Relaxed surfaces of NiGa3 (P-3m1)

Miller indices refer to the conventional cell with roughly a = 4.0 Å, c = 5.0 Å. A slab's termination, or an adsorbate's site, needn't be the most stable one. Unless it was free, the lattice is the bulk crystal's, which may come from another functional.

A (10-10) slab (15 Ga and 5 Ni atoms), relaxed in r2SCAN:
20
Lattice="3.9383 0 0 0 4.748 0 0 0 29.8965" pbc="T T F"
Ga 0 3.73 7.374
Ga 1.969 2.242 8.127
Ni 1.969 4.64 8.161
Ga 0 0.9 9.263
Ga 1.969 3.858 10.421
Ni 0 0.007 11.531
Ga 0 2.37 11.581
Ga 1.969 0.857 12.675
Ga 0 3.915 13.811
Ni 1.969 0 14.948
Ga 1.969 2.374 14.948
Ga 0 0.833 16.086
Ga 1.969 3.891 17.221
Ga 0 2.378 18.315
Ni 0 4.741 18.366
Ga 1.969 0.89 19.476
Ga 0 3.848 20.634
Ni 1.969 0.108 21.735
Ga 1.969 2.506 21.77
Ga 0 1.018 22.523

A (11-20) slab (21 Ga and 7 Ni atoms), relaxed in r2SCAN:
28
Lattice="4.748 0 0 0 6.8213 0 0 0 25.7949" pbc="T T F"
Ga 4.363 2.222 6.793
Ga 0.385 4.6 6.793
Ga 2.374 0 6.92
Ni 0 0 7.001
Ni 0 3.411 8.886
Ga 0.862 1.113 8.981
Ga 2.374 3.411 9.046
Ga 3.886 5.708 8.981
Ga 2.374 0 10.899
Ga 3.928 2.271 10.915
Ga 0.82 4.55 10.915
Ni 0 0 10.958
Ga 0.86 1.139 12.897
Ni 0 3.411 12.897
Ga 2.374 3.411 12.897
Ga 3.888 5.682 12.897
Ni 0 0 14.837
Ga 2.374 0 14.896
Ga 3.928 2.271 14.88
Ga 0.82 4.55 14.88
Ga 2.374 3.411 16.749
Ga 0.862 1.113 16.814
Ga 3.886 5.708 16.814
Ni 0 3.411 16.909
Ni 0 0 18.794
Ga 2.374 0 18.875
Ga 4.363 2.222 19.002
Ga 0.385 4.6 19.002

A (0001) slab (9 Ga and 3 Ni atoms), relaxed in r2SCAN with the first 4 atoms held:
12
Lattice="3.9383 0 0 -1.9692 3.4107 0 0 0 26.6989" pbc="T T F"
Ga 0 0 11.738
Ga 1.969 1.137 13.263
Ni 0 0 14.112
Ga 0 2.274 14.961
Ga 0 0 6.951
Ga 1.969 1.137 8.433
Ni 0 0 9.403
Ga 0 2.274 10.099
Ga 0 0 16.475
Ga 1.969 1.137 18.1
Ni 0 0 18.798
Ga 0 2.274 19.548
